Relaxed structures from a DFT study of the aqueous cleavage of the Si-N bond of Si(OH)3-NH2 (a cluster model of silicon nitride) by water (helped by ethylenediamine); 3 further explicit waters

They can include metastable forms and fragments. Learned potentials proposed many of the starting structures.

The reactants' complex (2 C, 21 H, 3 N, 7 O and 1 Si atoms, singlet), relaxed in B3LYP-D4 in a continuum of water:
34
pbc="F F F"
O -0.867 -0.08 -1.152
Si -0.028 -1.309 -1.732
O 1.568 -1.285 -1.338
O 0.045 -1.337 -3.399
N -0.703 -2.795 -1.105
O -1.071 2.005 2.372
N 0.319 2.108 -0.154
C 1.801 2.024 -0.013
C 2.23 1.196 1.191
N 1.756 -0.194 1.138
O -0.489 -2.757 1.679
O -2.53 1.352 -2.631
O -1.895 -0.34 1.303
H -0.113 1.214 -0.562
H 1.733 -0.906 -0.412
H -0.795 -1.442 -3.868
H -1.714 -2.894 -1.219
H -0.268 -3.654 -1.446
H -1.369 1.102 2.078
H -0.421 1.841 3.071
H 0.06 2.874 -0.785
H -0.146 2.279 0.762
H 2.196 1.602 -0.947
H 2.189 3.045 0.099
H 3.33 1.188 1.193
H 1.91 1.706 2.117
H 2.286 -0.765 1.799
H 0.781 -0.255 1.441
H -0.993 -3.512 2.017
H -0.541 -2.836 0.681
H -3.328 1.452 -2.093
H -1.914 0.791 -2.073
H -1.553 -0.251 0.367
H -1.467 -1.166 1.619

The products' complex (2 C, 21 H, 3 N, 7 O and 1 Si atoms, singlet), relaxed in B3LYP-D4 in a continuum of water:
34
pbc="F F F"
O -0.282 3.24 0.108
Si -0.505 1.738 -0.529
O -2.031 1.209 -0.213
O 0.6 0.685 -0.037
N 0.359 3.156 2.753
O 0.618 -0.048 2.513
N -2.048 -1.2 1.036
C -1.966 -2.418 0.218
C -1.116 -2.243 -1.031
N 0.294 -1.889 -0.718
O -0.501 1.961 -2.181
O 2.871 0.527 -1.352
O 2.116 -1.571 -2.916
H -2.831 -1.276 1.687
H -2.092 0.298 0.227
H 3.042 1.381 -1.775
H 0.512 2.159 2.939
H -0.37 3.474 3.396
H 0.651 0.25 1.556
H 1.514 -0.356 2.712
H -1.211 -1.095 1.618
H -0.046 3.257 1.092
H -2.98 -2.683 -0.118
H -1.584 -3.28 0.797
H -1.113 -3.18 -1.604
H -1.512 -1.445 -1.674
H 0.7 -2.528 -0.024
H 0.39 -0.879 -0.368
H 0.284 2.389 -2.553
H 0.892 -1.931 -1.571
H 1.217 3.647 3.016
H 2.013 0.651 -0.835
H 1.675 -1.247 -3.716
H 2.439 -0.755 -2.451

An intermediate (2 C, 21 H, 3 N, 7 O and 1 Si atoms, singlet), relaxed in B3LYP-D4 in a continuum of water:
34
pbc="F F F"
O 0.162 -0.627 1.102
Si 0.701 0.858 1.48
O 0.184 2.232 0.645
O 1.479 1.084 2.968
N -0.984 1.187 2.574
O -2.19 -1.718 1.472
N 0.228 -1.351 -1.407
C -1.111 -1.146 -2.021
C -1.587 0.293 -1.895
N -0.746 1.225 -2.659
O 1.693 -2.672 1.807
O 2.209 0.821 0.545
O 2.009 1.054 -2.204
H 0.23 -1.053 -0.349
H 0.776 2.484 -0.076
H 2.442 1.096 2.878
H -1.822 1.126 1.991
H -1.087 0.488 3.314
H -2.296 -1.855 2.424
H -1.288 -1.277 1.373
H 0.511 -2.335 -1.467
H 0.954 -0.795 -1.881
H -1.06 -1.453 -3.077
H -1.814 -1.813 -1.503
H -1.566 0.596 -0.838
H -2.643 0.316 -2.218
H -0.883 1.079 -3.662
H -1.037 2.186 -2.471
H 1.131 -1.882 1.548
H 2.591 -2.431 1.537
H -0.996 2.106 3.025
H 2.67 -0.026 0.622
H 2.109 1.011 -1.222
H 1.032 1.191 -2.356

An intermediate (2 C, 21 H, 3 N, 7 O and 1 Si atoms, singlet), relaxed in B3LYP-D4 in a continuum of water:
34
pbc="F F F"
O 0.601 -0.579 1.068
Si 0.66 1.082 1.207
O -0.815 1.919 1.154
O 2.022 1.813 1.867
N 0.16 0.776 3.129
O -3.092 0.399 1.811
N 0.968 -1.641 -1.373
C -0.296 -1.844 -2.1
C -1.283 -0.699 -1.897
N -0.71 0.597 -2.29
O -1.599 -1.999 1.777
O 1.124 1.455 -0.41
O 3.559 0.742 -1.309
H 0.775 -0.968 0.142
H -0.967 2.358 0.305
H 2.622 2.163 1.192
H -0.741 0.299 3.222
H 0.855 0.197 3.607
H -2.67 -0.489 1.814
H -2.351 0.996 1.569
H 1.501 -2.513 -1.354
H 1.557 -0.965 -1.863
H -0.122 -1.985 -3.184
H -0.765 -2.768 -1.727
H -1.568 -0.636 -0.835
H -2.201 -0.941 -2.464
H -0.415 0.573 -3.27
H -1.426 1.325 -2.232
H -0.773 -1.513 1.518
H -1.828 -2.529 0.999
H 0.089 1.651 3.655
H 2.665 1.024 -0.975
H 0.493 1.141 -1.125
H 3.973 1.558 -1.626
